Relaxed structures from a DFT study of Pd on Rh's site at the 1/2⟨110⟩ edge dislocation in Rh (Fm-3m)

They can include metastable forms and reference structures, such as a clean host or a free molecule. Learned potentials proposed many of the starting structures, and made any amorphous part.

The defect in the dipole's cell (PdRh743), relaxed in PBEsol with the first 502 atoms held:
744
Lattice="41.6992 0 0 0.0692 26.1953 2.3156 0 0 9.2623" pbc="T T T"
Rh 36.153 1.019 0.745
Rh 38.925 1.153 0.724
Rh 0.006 1.285 0.7
Rh 11.214 1.309 0.691
Rh 2.791 1.379 0.671
Rh 5.601 1.407 0.656
Rh 8.422 1.389 0.664
Rh 22.491 7.32 0.716
Rh 25.157 7.276 0.715
Rh 27.825 7.275 0.715
Rh 30.493 7.317 0.715
Rh 19.832 7.403 0.717
Rh 33.156 7.396 0.716
Rh 17.188 7.516 0.725
Rh 35.806 7.503 0.72
Rh 38.43 7.634 0.739
Rh 30.628 0.792 0.788
Rh 33.389 0.894 0.767
Rh 14.578 7.658 0.751
Rh 12.017 7.824 0.811
Rh 41.007 7.792 0.788
Rh 1.848 7.905 0.868
Rh 4.384 7.889 0.949
Rh 9.481 7.899 0.9
Rh 6.939 7.875 0.963
Rh 7.033 3.547 1.344
Rh 12.718 3.399 1.441
Rh 1.308 3.503 1.411
Rh 9.903 3.521 1.391
Rh 4.162 3.551 1.354
Rh 29.216 2.93 1.529
Rh 31.953 3.004 1.519
Rh 34.696 3.109 1.502
Rh 37.447 3.234 1.481
Rh 40.213 3.371 1.452
Rh 21.224 9.548 1.485
Rh 23.859 9.484 1.477
Rh 26.498 9.463 1.474
Rh 29.138 9.481 1.477
Rh 31.776 9.541 1.483
Rh 18.597 9.649 1.496
Rh 34.407 9.638 1.492
Rh 15.987 9.783 1.515
Rh 37.022 9.764 1.509
Rh 13.395 9.936 1.548
Rh 39.62 9.91 1.537
Rh 31.661 16.115 1.47
Rh 34.248 16.243 1.51
Rh 36.844 16.389 1.54
Rh 0.509 10.043 1.577
Rh 3.093 10.103 1.615
Rh 5.663 10.103 1.632
Rh 8.229 10.099 1.623
Rh 10.809 10.058 1.59
Rh 39.457 16.518 1.558
Rh 0.388 16.619 1.567
Rh 3.026 16.684 1.574
Rh 5.665 16.708 1.577
Rh 8.304 16.691 1.575
Rh 5.607 5.671 1.94
Rh 2.731 5.662 2.002
Rh 8.459 5.662 1.965
Rh 11.401 5.601 2.108
Rh 16.992 5.339 2.244
Rh 35.967 5.327 2.25
Rh 14.24 5.472 2.208
Rh 38.702 5.452 2.223
Rh 41.498 5.583 2.156
Rh 27.812 11.662 2.229
Rh 30.432 11.698 2.241
Rh 7.062 25.436 2.25
Rh 22.426 5.138 2.272
Rh 25.132 5.09 2.277
Rh 27.836 5.09 2.277
Rh 30.541 5.136 2.273
Rh 19.714 5.225 2.262
Rh 33.25 5.219 2.264
Rh 33.052 11.78 2.257
Rh 35.662 11.901 2.276
Rh 38.263 12.043 2.299
Rh 12.157 12.201 2.336
Rh 40.862 12.181 2.328
Rh 32.866 18.359 2.256
Rh 35.438 18.519 2.309
Rh 38.056 18.652 2.33
Rh 1.667 18.846 2.336
Rh 40.704 18.763 2.335
Rh 4.334 18.893 2.336
Rh 7.002 18.897 2.336
Rh 9.669 18.858 2.336
Rh 34.92 25 2.33
Rh 37.693 25.135 2.309
Rh 40.458 25.262 2.287
Rh 1.52 25.368 2.266
Rh 4.286 25.429 2.251
Rh 9.834 25.385 2.261
Rh 1.765 12.274 2.36
Rh 4.365 12.309 2.383
Rh 6.959 12.308 2.386
Rh 9.555 12.281 2.368
Rh 32.139 24.871 2.355
Rh 37.538 1.086 3.05
Rh 40.314 1.221 3.028
Rh 1.398 1.339 3
Rh 4.191 1.401 2.976
Rh 7.014 1.404 2.972
Rh 9.82 1.358 2.991
Rh 23.824 7.293 3.031
Rh 26.491 7.27 3.03
Rh 29.16 7.291 3.031
Rh 21.16 7.357 3.032
Rh 31.826 7.352 3.031
Rh 34.484 7.447 3.033
Rh 18.507 7.456 3.035
Rh 15.878 7.583 3.05
Rh 37.122 7.566 3.042
Rh 29.102 13.869 2.991
Rh 31.704 13.924 3.019
Rh 34.305 14.039 3.05
Rh 32.009 0.839 3.093
Rh 34.77 0.955 3.071
Rh 13.291 7.742 3.093
Rh 39.725 7.71 3.074
Rh 0.58 7.864 3.14
Rh 36.904 14.182 3.078
Rh 39.507 14.319 3.099
Rh 0.423 14.427 3.116
Rh 10.9 14.44 3.12
Rh 3.044 14.491 3.131
Rh 5.663 14.512 3.139
Rh 8.281 14.496 3.134
Rh 36.52 20.767 3.131
Rh 39.245 20.887 3.111
Rh 0.26 20.987 3.099
Rh 2.967 21.057 3.092
Rh 5.671 21.086 3.089
Rh 8.376 21.067 3.091
Rh 3.115 7.908 3.229
Rh 10.748 7.88 3.169
Rh 33.753 20.635 3.176
Rh 5.66 7.875 3.282
Rh 8.213 7.888 3.255
Rh 2.727 3.541 3.696
Rh 5.598 3.55 3.658
Rh 8.47 3.543 3.677
Rh 11.318 3.47 3.736
Rh 27.847 2.91 3.847
Rh 30.584 2.962 3.841
Rh 33.324 3.054 3.827
Rh 36.07 3.17 3.808
Rh 14.108 3.325 3.774
Rh 38.828 3.302 3.783
Rh 41.604 3.441 3.75
Rh 22.541 9.511 3.796
Rh 25.179 9.468 3.791
Rh 27.818 9.467 3.79
Rh 30.457 9.506 3.795
Rh 19.909 9.594 3.805
Rh 33.093 9.586 3.803
Rh 17.29 9.713 3.82
Rh 35.717 9.698 3.815
Rh 38.323 9.835 3.837
Rh 14.689 9.859 3.846
Rh 32.954 16.171 3.806
Rh 35.545 16.317 3.842
Rh 1.567 23.199 3.843
Rh 9.782 23.215 3.841
Rh 4.304 23.256 3.836
Rh 7.043 23.263 3.835
Rh 12.102 10.006 3.884
Rh 40.914 9.983 3.872
Rh 1.802 10.084 3.913
Rh 4.38 10.106 3.942
Rh 6.945 10.101 3.946
Rh 9.517 10.087 3.924
Rh 38.149 16.457 3.866
Rh 40.77 16.573 3.879
Rh 1.706 16.656 3.886
Rh 4.346 16.701 3.892
Rh 6.985 16.704 3.892
Rh 9.623 16.667 3.887
Rh 32.239 22.713 3.938
Rh 35.018 22.852 3.903
Rh 37.778 22.985 3.877
Rh 40.526 23.104 3.858
Rh 9.921 5.642 4.338
Rh 4.181 5.672 4.271
Rh 7.027 5.668 4.258
Rh 1.252 5.631 4.398
Rh 15.623 5.404 4.545
Rh 12.839 5.542 4.488
Rh 40.089 5.519 4.515
Rh 31.596 18.293 4.532
Rh 23.779 5.109 4.591
Rh 26.484 5.084 4.593
Rh 29.188 5.107 4.591
Rh 21.071 5.178 4.583
Rh 31.895 5.173 4.585
Rh 18.355 5.279 4.57
Rh 34.607 5.27 4.573
Rh 37.33 5.388 4.554
Rh 29.122 11.675 4.55
Rh 31.743 11.733 4.564
Rh 34.359 11.836 4.581
Rh 36.964 11.971 4.602
Rh 13.456 12.138 4.636
Rh 39.562 12.115 4.629
Rh 34.145 18.441 4.602
Rh 36.742 18.589 4.638
Rh 39.378 18.711 4.65
Rh 36.308 25.068 4.635
Rh 39.076 25.2 4.614
Rh 0.14 25.319 4.592
Rh 2.901 25.405 4.573
Rh 5.673 25.44 4.565
Rh 8.449 25.417 4.569
Rh 0.464 12.235 4.659
Rh 10.856 12.248 4.668
Rh 3.066 12.298 4.689
Rh 5.662 12.311 4.703
Rh 8.256 12.3 4.695
Rh 0.334 18.808 4.651
Rh 3 18.874 4.652
Rh 5.669 18.9 4.652
Rh 8.336 18.883 4.652
Rh 30.748 24.82 4.686
Rh 33.53 24.933 4.658
Rh 0.006 1.285 5.331
Rh 11.214 1.309 5.322
Rh 2.791 1.379 5.302
Rh 5.601 1.407 5.287
Rh 8.422 1.389 5.295
Rh 22.491 7.32 5.347
Rh 25.157 7.276 5.346
Rh 27.825 7.275 5.346
Rh 30.493 7.317 5.347
Rh 19.832 7.403 5.348
Rh 33.156 7.396 5.347
Rh 30.403 13.889 5.319
Rh 30.628 0.792 5.419
Rh 33.389 0.894 5.398
Rh 36.153 1.019 5.376
Rh 38.925 1.153 5.355
Rh 17.188 7.516 5.356
Rh 35.806 7.503 5.351
Rh 38.43 7.634 5.37
Rh 14.578 7.658 5.382
Rh 12.017 7.824 5.443
Rh 41.007 7.792 5.419
Rh 33.005 13.975 5.351
Rh 35.604 14.11 5.38
Rh 38.204 14.253 5.405
Rh 40.813 14.378 5.423
Rh 1.733 14.465 5.44
Rh 9.59 14.474 5.443
Rh 37.885 20.829 5.435
Rh 40.603 20.94 5.42
Rh 1.614 21.026 5.41
Rh 9.729 21.04 5.409
Rh 4.32 21.077 5.406
Rh 7.023 21.083 5.405
Rh 1.848 7.905 5.5
Rh 9.481 7.899 5.531
Rh 4.354 14.506 5.452
Rh 6.972 14.509 5.454
Rh 32.336 20.574 5.542
Rh 35.145 20.702 5.464
Rh 4.384 7.889 5.58
Rh 6.939 7.875 5.594
Rh 1.308 3.503 6.042
Rh 7.033 3.547 5.975
Rh 9.903 3.521 6.022
Rh 4.162 3.551 5.985
Rh 34.696 3.109 6.133
Rh 37.447 3.234 6.112
Rh 12.718 3.399 6.072
Rh 40.213 3.371 6.083
Rh 21.224 9.548 6.116
Rh 23.859 9.484 6.108
Rh 26.498 9.463 6.105
Rh 29.138 9.481 6.108
Rh 31.776 9.541 6.114
Rh 18.597 9.649 6.127
Rh 34.407 9.638 6.123
Rh 15.987 9.783 6.147
Rh 37.022 9.764 6.14
Rh 31.661 16.115 6.101
Rh 34.248 16.243 6.141
Rh 5.673 23.266 6.15
Rh 29.216 2.93 6.161
Rh 31.953 3.004 6.15
Rh 13.395 9.936 6.179
Rh 39.62 9.91 6.169
Rh 0.509 10.043 6.208
Rh 3.093 10.103 6.246
Rh 10.809 10.058 6.221
Rh 36.844 16.389 6.171
Rh 39.457 16.518 6.189
Rh 0.388 16.619 6.198
Rh 3.026 16.684 6.205
Rh 5.665 16.708 6.208
Rh 8.304 16.691 6.206
Rh 33.633 22.782 6.235
Rh 36.4 22.92 6.205
Rh 39.153 23.047 6.183
Rh 0.198 23.155 6.166
Rh 2.935 23.233 6.154
Rh 8.413 23.245 6.153
Rh 5.663 10.103 6.263
Rh 8.229 10.099 6.254
Rh 2.731 5.662 6.633
Rh 5.607 5.671 6.571
Rh 8.459 5.662 6.597
Rh 11.401 5.601 6.739
Rh 14.24 5.472 6.839
Rh 41.498 5.583 6.787
Rh 22.426 5.138 6.903
Rh 25.132 5.09 6.908
Rh 27.836 5.09 6.908
Rh 30.541 5.136 6.904
Rh 19.714 5.225 6.893
Rh 33.25 5.219 6.895
Rh 16.992 5.339 6.875
Rh 35.967 5.327 6.881
Rh 38.702 5.452 6.854
Rh 27.812 11.662 6.861
Rh 30.432 11.698 6.872
Rh 33.052 11.78 6.888
Rh 35.662 11.901 6.907
Rh 38.263 12.043 6.93
Rh 32.866 18.359 6.887
Rh 35.438 18.519 6.94
Rh 37.693 25.135 6.94
Rh 40.458 25.262 6.919
Rh 1.52 25.368 6.897
Rh 4.286 25.429 6.883
Rh 7.062 25.436 6.881
Rh 9.834 25.385 6.892
Rh 12.157 12.201 6.967
Rh 40.862 12.181 6.959
Rh 1.765 12.274 6.991
Rh 4.365 12.309 7.014
Rh 6.959 12.308 7.017
Rh 9.555 12.281 6.999
Rh 38.056 18.652 6.961
Rh 1.667 18.846 6.967
Rh 40.704 18.763 6.967
Rh 4.334 18.893 6.967
Rh 7.002 18.897 6.967
Rh 9.669 18.858 6.967
Rh 32.139 24.871 6.986
Rh 34.92 25 6.961
Rh 1.398 1.339 7.631
Rh 4.191 1.401 7.607
Rh 7.014 1.404 7.603
Rh 9.82 1.358 7.622
Rh 29.102 13.869 7.622
Rh 31.704 13.924 7.65
Rh 32.009 0.839 7.724
Rh 34.77 0.955 7.702
Rh 37.538 1.086 7.681
Rh 40.314 1.221 7.659
Rh 23.824 7.293 7.662
Rh 26.491 7.27 7.661
Rh 29.16 7.291 7.662
Rh 21.16 7.357 7.663
Rh 31.826 7.352 7.662
Rh 34.484 7.447 7.663
Rh 18.507 7.456 7.666
Rh 15.878 7.583 7.681
Rh 37.122 7.566 7.673
Rh 13.291 7.742 7.723
Rh 39.725 7.71 7.705
Rh 34.305 14.039 7.682
Rh 36.904 14.182 7.709
Rh 39.507 14.319 7.73
Rh 0.423 14.427 7.747
Rh 39.245 20.887 7.742
Rh 0.26 20.987 7.73
Rh 2.967 21.057 7.723
Rh 5.671 21.086 7.721
Rh 8.376 21.067 7.722
Rh 0.58 7.864 7.771
Rh 10.748 7.88 7.8
Rh 10.9 14.44 7.751
Rh 3.044 14.491 7.762
Rh 5.663 14.512 7.77
Rh 8.281 14.496 7.765
Rh 33.753 20.635 7.808
Rh 36.52 20.767 7.763
Rh 3.115 7.909 7.86
Rh 5.66 7.875 7.913
Rh 8.213 7.888 7.885
Rh 2.727 3.541 8.327
Rh 5.598 3.55 8.288
Rh 8.47 3.543 8.308
Rh 36.07 3.17 8.439
Rh 14.108 3.325 8.405
Rh 38.828 3.302 8.414
Rh 41.604 3.441 8.381
Rh 11.318 3.469 8.366
Rh 22.541 9.511 8.427
Rh 25.179 9.468 8.421
Rh 27.818 9.467 8.421
Rh 30.457 9.506 8.426
Rh 19.909 9.594 8.436
Rh 33.093 9.586 8.434
Rh 35.717 9.698 8.446
Rh 32.954 16.171 8.437
Rh 27.847 2.91 8.478
Rh 30.584 2.962 8.472
Rh 33.324 3.054 8.457
Rh 17.29 9.713 8.451
Rh 38.323 9.835 8.468
Rh 14.689 9.859 8.477
Rh 12.102 10.006 8.515
Rh 40.914 9.983 8.503
Rh 1.802 10.084 8.544
Rh 35.545 16.317 8.473
Rh 38.149 16.457 8.497
Rh 40.77 16.573 8.51
Rh 1.706 16.656 8.517
Rh 4.346 16.701 8.523
Rh 6.985 16.704 8.523
Rh 9.623 16.667 8.518
Rh 35.018 22.852 8.534
Rh 37.778 22.985 8.508
Rh 40.526 23.104 8.489
Rh 1.567 23.199 8.474
Rh 9.782 23.215 8.472
Rh 4.304 23.256 8.467
Rh 7.043 23.263 8.466
Rh 4.38 10.106 8.573
Rh 6.945 10.101 8.577
Rh 9.517 10.087 8.555
Rh 32.239 22.713 8.569
Rh 4.181 5.672 8.902
Rh 7.027 5.668 8.889
Rh 1.251 5.631 9.029
Rh 9.921 5.642 8.969
Rh 12.839 5.542 9.119
Rh 40.089 5.519 9.145
Rh 23.779 5.109 9.221
Rh 26.484 5.084 9.224
Rh 29.188 5.107 9.222
Rh 21.071 5.178 9.214
Rh 31.895 5.173 9.216
Rh 18.355 5.279 9.201
Rh 34.607 5.27 9.204
Rh 15.623 5.404 9.176
Rh 37.33 5.388 9.185
Rh 29.122 11.675 9.181
Rh 31.743 11.733 9.195
Rh 34.359 11.836 9.212
Rh 36.964 11.971 9.233
Rh 31.596 18.293 9.163
Rh 34.145 18.441 9.233
Rh 39.076 25.2 9.245
Rh 0.14 25.319 9.223
Rh 2.901 25.405 9.204
Rh 5.673 25.44 9.196
Rh 8.449 25.417 9.2
Rh 13.456 12.138 9.266
Rh 39.562 12.115 9.259
Rh 0.464 12.235 9.29
Rh 10.856 12.248 9.299
Rh 3.066 12.298 9.32
Rh 5.662 12.311 9.334
Rh 8.256 12.3 9.326
Rh 36.742 18.589 9.269
Rh 39.378 18.711 9.28
Rh 0.334 18.808 9.282
Rh 3 18.874 9.282
Rh 5.669 18.9 9.283
Rh 8.336 18.883 9.282
Rh 30.748 24.82 9.317
Rh 33.53 24.933 9.288
Rh 36.308 25.068 9.266
Rh 30.403 13.889 9.95
Rh 33.005 13.975 9.982
Rh 35.604 14.11 10.011
Rh 38.204 14.253 10.035
Rh 1.614 21.026 10.041
Rh 9.729 21.04 10.04
Rh 4.32 21.078 10.036
Rh 7.023 21.083 10.036
Rh 40.813 14.378 10.054
Rh 1.733 14.465 10.071
Rh 4.354 14.506 10.083
Rh 6.972 14.509 10.085
Rh 9.59 14.474 10.074
Rh 35.145 20.702 10.095
Rh 37.885 20.829 10.066
Rh 40.603 20.94 10.051
Rh 32.336 20.574 10.173
Rh 36.4 22.92 10.836
Rh 39.153 23.047 10.813
Rh 0.198 23.155 10.796
Rh 2.935 23.233 10.785
Rh 8.413 23.245 10.784
Rh 5.673 23.266 10.781
Rh 33.633 22.782 10.866
Rh 16.783 1.031 0.741
Rh 14.001 1.177 0.719
Rh 25.085 0.739 0.801
Rh 27.864 0.74 0.802
Rh 22.315 0.794 0.789
Rh 19.552 0.899 0.767
Rh 23.939 16.078 1.429
Rh 29.077 16.066 1.432
Rh 23.739 2.932 1.529
Rh 26.479 2.906 1.533
Rh 20.999 3.007 1.517
Rh 18.253 3.118 1.499
Rh 15.494 3.252 1.474
Rh 21.359 16.123 1.463
Rh 18.77 16.246 1.505
Rh 16.178 16.404 1.537
Rh 13.567 16.535 1.556
Rh 10.94 16.633 1.567
Rh 25.232 18.296 2.089
Rh 27.789 18.285 2.096
Rh 22.576 11.705 2.24
Rh 25.194 11.665 2.229
Rh 22.685 18.289 2.151
Rh 30.328 18.262 2.171
Rh 19.958 11.787 2.257
Rh 17.351 11.915 2.278
Rh 14.753 12.064 2.304
Rh 20.147 18.341 2.256
Rh 17.589 18.532 2.302
Rh 14.973 18.669 2.328
Rh 12.328 18.78 2.334
Rh 18.15 25.008 2.329
Rh 15.367 25.155 2.306
Rh 12.599 25.285 2.282
Rh 23.731 24.792 2.389
Rh 26.55 24.771 2.399
Rh 29.357 24.787 2.384
Rh 20.936 24.869 2.355
Rh 15.393 1.104 3.046
Rh 12.607 1.247 3.021
Rh 21.311 13.932 3.016
Rh 23.912 13.876 2.988
Rh 26.506 13.861 2.978
Rh 18.711 14.046 3.049
Rh 26.476 0.734 3.119
Rh 20.934 0.839 3.095
Rh 23.7 0.76 3.113
Rh 29.249 0.76 3.112
Rh 18.168 0.963 3.07
Rh 16.115 14.199 3.078
Rh 13.513 14.337 3.101
Rh 16.525 20.783 3.136
Rh 13.797 20.906 3.111
Rh 11.083 21.004 3.097
Rh 19.284 20.637 3.197
Rh 30.875 20.53 3.305
Rh 22.266 20.536 3.363
Rh 25.127 20.505 3.429
Rh 27.962 20.499 3.417
Rh 25.225 16.072 3.735
Rh 27.791 16.065 3.737
Rh 25.108 2.912 3.847
Rh 22.369 2.964 3.84
Rh 19.628 3.059 3.825
Rh 16.876 3.183 3.803
Rh 22.651 16.091 3.758
Rh 30.368 16.08 3.765
Rh 20.065 16.176 3.801
Rh 17.477 16.328 3.839
Rh 14.875 16.473 3.864
Rh 12.255 16.589 3.878
Rh 20.832 22.701 3.932
Rh 18.039 22.863 3.905
Rh 15.273 23.004 3.876
Rh 12.523 23.125 3.855
Rh 23.692 22.64 4.008
Rh 26.549 22.627 4.028
Rh 29.413 22.626 3.994
Rh 23.958 18.282 4.43
Rh 26.512 18.296 4.398
Rh 29.061 18.264 4.444
Rh 23.885 11.68 4.549
Rh 26.503 11.659 4.543
Rh 21.421 18.302 4.517
Rh 21.266 11.741 4.564
Rh 18.653 11.847 4.583
Rh 16.051 11.988 4.606
Rh 18.876 18.443 4.597
Rh 16.284 18.602 4.635
Rh 13.653 18.728 4.647
Rh 16.757 25.083 4.633
Rh 13.982 25.222 4.61
Rh 11.216 25.341 4.586
Rh 10.999 18.823 4.65
Rh 22.328 24.82 4.689
Rh 25.139 24.776 4.714
Rh 27.957 24.771 4.71
Rh 19.545 24.935 4.656
Rh 14.001 1.176 5.349
Rh 22.612 13.898 5.315
Rh 25.21 13.865 5.296
Rh 27.803 13.861 5.297
Rh 20.011 13.984 5.347
Rh 25.086 0.739 5.433
Rh 27.864 0.74 5.433
Rh 22.316 0.794 5.42
Rh 19.552 0.899 5.397
Rh 16.781 1.033 5.373
Rh 17.413 14.122 5.38
Rh 14.816 14.271 5.406
Rh 12.208 14.394 5.426
Rh 15.156 20.847 5.435
Rh 12.439 20.958 5.418
Rh 17.905 20.714 5.467
Rh 20.738 20.579 5.565
Rh 23.697 20.514 5.714
Rh 26.544 20.501 5.744
Rh 29.401 20.505 5.694
Rh 26.508 16.069 6.049
Rh 20.999 3.007 6.149
Rh 18.253 3.118 6.13
Rh 15.494 3.252 6.105
Rh 21.359 16.123 6.094
Rh 23.94 16.076 6.059
Rh 29.078 16.066 6.063
Rh 18.772 16.249 6.137
Rh 23.739 2.932 6.16
Rh 26.478 2.905 6.163
Rh 16.178 16.404 6.168
Rh 13.567 16.535 6.188
Rh 10.94 16.633 6.198
Rh 19.432 22.786 6.234
Rh 16.654 22.935 6.205
Rh 13.897 23.068 6.18
Rh 11.152 23.175 6.162
Rh 25.12 22.63 6.341
Rh 27.98 22.622 6.334
Rh 22.245 22.655 6.286
Rh 30.834 22.656 6.279
Rh 25.233 18.295 6.719
Rh 27.789 18.284 6.727
Rh 22.69 18.275 6.785
Rh 30.328 18.261 6.803
Rh 22.576 11.705 6.871
Rh 25.195 11.664 6.859
Rh 19.958 11.787 6.889
Rh 17.351 11.915 6.909
Rh 14.754 12.064 6.936
Rh 20.152 18.362 6.879
Rh 17.587 18.528 6.935
Rh 15.368 25.154 6.936
Rh 12.598 25.285 6.913
Rh 14.972 18.669 6.958
Rh 12.328 18.78 6.964
Rh 23.727 24.788 7.017
Rh 26.547 24.768 7.03
Rh 29.357 24.786 7.015
Rh 20.936 24.87 6.989
Rh 18.148 25.009 6.959
Rh 21.311 13.931 7.646
Rh 23.911 13.878 7.619
Rh 26.506 13.861 7.61
Rh 26.476 0.733 7.75
Rh 20.934 0.84 7.725
Rh 23.7 0.761 7.744
Rh 29.249 0.76 7.743
Rh 18.168 0.964 7.7
Rh 15.392 1.104 7.677
Rh 12.607 1.246 7.652
Rh 18.712 14.046 7.68
Rh 16.116 14.199 7.709
Rh 13.513 14.337 7.732
Rh 13.796 20.906 7.74
Rh 11.083 21.004 7.729
Rh 19.281 20.638 7.802
Rh 16.523 20.783 7.76
Rh 30.874 20.53 7.936
Rh 22.252 20.535 7.958
Rh 25.125 20.506 8.049
Rh 27.963 20.498 8.046
Rh 16.875 3.182 8.434
Rh 22.652 16.088 8.39
Rh 25.225 16.073 8.367
Rh 27.791 16.066 8.369
Rh 30.368 16.08 8.396
Rh 20.064 16.172 8.43
Rh 25.109 2.912 8.479
Rh 22.369 2.964 8.471
Rh 19.628 3.059 8.456
Rh 17.477 16.329 8.47
Rh 14.875 16.473 8.495
Rh 12.255 16.589 8.509
Rh 18.046 22.86 8.538
Rh 15.274 23.003 8.507
Rh 12.523 23.125 8.486
Rh 23.677 22.633 8.636
Rh 29.412 22.626 8.625
Rh 20.834 22.722 8.562
Rh 26.549 22.625 8.659
Rh 26.511 18.298 9.028
Rh 21.425 18.279 9.143
Rh 23.958 18.288 9.059
Rh 29.061 18.265 9.075
Rh 21.267 11.74 9.195
Rh 23.886 11.68 9.18
Rh 26.503 11.659 9.174
Rh 18.653 11.847 9.214
Rh 16.051 11.988 9.237
Rh 18.878 18.446 9.226
Rh 13.982 25.222 9.24
Rh 11.216 25.34 9.217
Rh 16.285 18.603 9.265
Rh 13.653 18.727 9.278
Rh 11 18.824 9.282
Rh 22.33 24.821 9.322
Rh 25.135 24.773 9.341
Rh 27.956 24.77 9.34
Rh 19.542 24.937 9.288
Rh 16.756 25.082 9.264
Rh 22.612 13.897 9.947
Rh 25.21 13.866 9.927
Rh 27.803 13.861 9.929
Rh 20.011 13.981 9.98
Rh 17.413 14.122 10.011
Rh 14.816 14.271 10.037
Rh 12.442 20.958 10.05
Rh 12.208 14.394 10.057
Rh 17.877 20.71 10.094
Rh 15.155 20.847 10.066
Pd 20.747 20.575 10.201
Rh 23.725 20.513 10.347
Rh 29.399 20.505 10.326
Rh 26.544 20.502 10.375
Rh 26.507 16.071 10.68
Rh 16.653 22.935 10.836
Rh 13.897 23.068 10.812
Rh 11.152 23.174 10.794
Rh 22.283 22.674 10.932
Rh 30.834 22.655 10.91
Rh 19.418 22.794 10.873
Rh 25.122 22.633 10.971
Rh 27.979 22.623 10.966
